Sr3Ca3As4Sb2 (P-62m)

This crystal was built from Ca3As2P (P-62m; itself a constructed crystal) by replacing 50% of the Ca by Sr in an ordered pattern, then replacing P by Sb.

How was it computed?
Structure relaxed by r2SCAN in the program VASP. Also run on that structure: the hybrid HSE06 (VASP). Relaxed separately: PBEsol (VASP) and the machine-learned potential PET-OMAD-S+D3(BJ).

Computing times, on virtual CPUs of a shared Intel Xeon server
Method | k-points | One run
r2SCAN (VASP) | 4×4×4 | not given
r2SCAN (GPAW) | 4×4×4 | 22 min on 8 CPUs
PBEsol (VASP) | 4×4×4 | not given
SCAN (VASP) | 4×4×4 | not given
MS-B86bl (VASP) | 4×4×4 | not given
HSE06 (VASP) | 2×2×2 | not given
r2SCANh (VASP) | 2×2×2 | not given
PET-OMAD-S+D3(BJ) | n/a | under 1 s on 1 CPU
One run is the wall time to compute the 12-atom cell from scratch, at fixed geometry with those k-points, plus any analysis of its bands, orbitals and charges, which differs between methods.

Spin-orbit coupling is left out of the properties listed below, though the crystal holds Sb.

Where are the atoms?
The crystal is hexagonal (P-62m). Its primitive cell in extended XYZ format, in Å:
12
Lattice="8.2333 0 0 -4.1166 7.1302 0 0 0 6.3217" pbc="T T T"
Sb 0 0 1.724
Sb 0 0 4.598
Ca 2.726 0 0
Ca 2.753 4.769 0
Ca -1.363 2.361 0
Sr 5.216 0 3.161
Sr 1.509 2.613 3.161
Sr -2.608 4.517 3.161
As 0 4.753 1.269
As 0 4.753 5.053
As 4.117 2.377 1.269
As 4.117 2.377 5.053

Sr has 4 As at 3.23 and 2 Sb at 3.34 Å; Ca has 4 As at 3.03 and 2 Sb at 3.23 Å.

What is known of its stability?
At 0 K, PET-OMAD-S+D3(BJ) finds no imaginary vibration in a supercell of 24 atoms.

What does the calculation predict?
Property | Method and value
Band gap (eV) | r2SCAN gives 0.03, HSE06 gives 0.37, PBEsol gives 0.00
Formation energy (eV/atom) | r2SCAN gives −1.227, PBEsol gives −1.025, PET-OMAD-S+D3(BJ) gives −1.068
Volume per atom (Å³) | r2SCAN gives 30.93, PBEsol gives 29.90, PET-OMAD-S+D3(BJ) gives 28.33
Bulk modulus (GPa) | PET-OMAD-S+D3(BJ) gives 45